Relaxed crystal structures

Ni3Tl2Se2 (R-3m), relaxed in r2SCAN:
{"group": "R-3m", "cell": {"a": 5.525, "c": 14.82}, "sites": [["Ni", "9d", 0.5, 0, 0.5], ["Tl", "3a", 0, 0, 0], ["Tl", "3b", 0, 0, 0.5], ["Se", "6c", 0, 0, 0.2775]]}

Au4Tl3 (R-3m), relaxed in r2SCAN:
{"group": "R-3m", "cell": {"a": 5.677, "c": 17.218}, "sites": [["Au", "9d", 0.5, 0, 0.5], ["Tl", "3a", 0, 0, 0], ["Au", "3b", 0, 0, 0.5], ["Tl", "6c", 0, 0, 0.3247]]}

Ag4Tl3 (R-3m), relaxed in r2SCAN:
{"group": "R-3m", "cell": {"a": 5.785, "c": 16.48}, "sites": [["Ag", "9d", 0.5, 0, 0.5], ["Tl", "3a", 0, 0, 0], ["Ag", "3b", 0, 0, 0.5], ["Tl", "6c", 0, 0, 0.3225]]}

Cd4Tl3 (R-3m), relaxed in r2SCAN:
{"group": "R-3m", "cell": {"a": 5.94, "c": 18.031}, "sites": [["Cd", "9d", 0.5, 0, 0.5], ["Tl", "3a", 0, 0, 0], ["Cd", "3b", 0, 0, 0.5], ["Tl", "6c", 0, 0, 0.3266]]}

Au4Hg3 (R-3m), relaxed in r2SCAN:
{"group": "R-3m", "cell": {"a": 5.681, "c": 15.605}, "sites": [["Au", "9d", 0.5, 0, 0.5], ["Hg", "3a", 0, 0, 0], ["Au", "3b", 0, 0, 0.5], ["Hg", "6c", 0, 0, 0.3243]]}

Au4Hg2Tl (R-3m), relaxed in r2SCAN:
{"group": "R-3m", "cell": {"a": 5.578, "c": 17.388}, "sites": [["Au", "9d", 0.5, 0, 0.5], ["Tl", "3a", 0, 0, 0], ["Au", "3b", 0, 0, 0.5], ["Hg", "6c", 0, 0, 0.3259]]}

Pd3Tl2Se2 (R-3m), relaxed in PBE:
{"group": "R-3m", "cell": {"a": 5.899, "c": 15.307}, "sites": [["Pd", "9d", 0.5, 0, 0.5], ["Tl", "3a", 0, 0, 0], ["Tl", "3b", 0, 0, 0.5], ["Se", "6c", 0, 0, 0.2842]]}

NaAu4Hg2 (R-3m), relaxed in PBE:
{"group": "R-3m", "cell": {"a": 5.646, "c": 16.922}, "sites": [["Au", "9d", 0.5, 0, 0.5], ["Na", "3a", 0, 0, 0], ["Au", "3b", 0, 0, 0.5], ["Hg", "6c", 0, 0, 0.3243]]}

PdAu3Hg2Tl (R-3m), relaxed in PBE:
{"group": "R-3m", "cell": {"a": 5.724, "c": 15.885}, "sites": [["Au", "9d", 0.5, 0, 0.5], ["Tl", "3a", 0, 0, 0], ["Pd", "3b", 0, 0, 0.5], ["Hg", "6c", 0, 0, 0.3284]]}

Au4HgTl2 (R-3m), relaxed in r2SCAN:
{"group": "R-3m", "cell": {"a": 5.623, "c": 17.434}, "sites": [["Au", "9d", 0.5, 0, 0.5], ["Hg", "3a", 0, 0, 0], ["Au", "3b", 0, 0, 0.5], ["Tl", "6c", 0, 0, 0.3249]]}

Au4HgTl2 (R-3m), relaxed in PBEsol:
{"group": "R-3m", "cell": {"a": 5.591, "c": 16.684}, "sites": [["Au", "9d", 0.5, 0, 0.5], ["Hg", "3a", 0, 0, 0], ["Au", "3b", 0, 0, 0.5], ["Tl", "6c", 0, 0, 0.3253]]}

Au4Hg2Pb (R-3m), relaxed in r2SCAN:
{"group": "R-3m", "cell": {"a": 5.637, "c": 16.639}, "sites": [["Au", "9d", 0.5, 0, 0.5], ["Pb", "3a", 0, 0, 0], ["Au", "3b", 0, 0, 0.5], ["Hg", "6c", 0, 0, 0.3246]]}
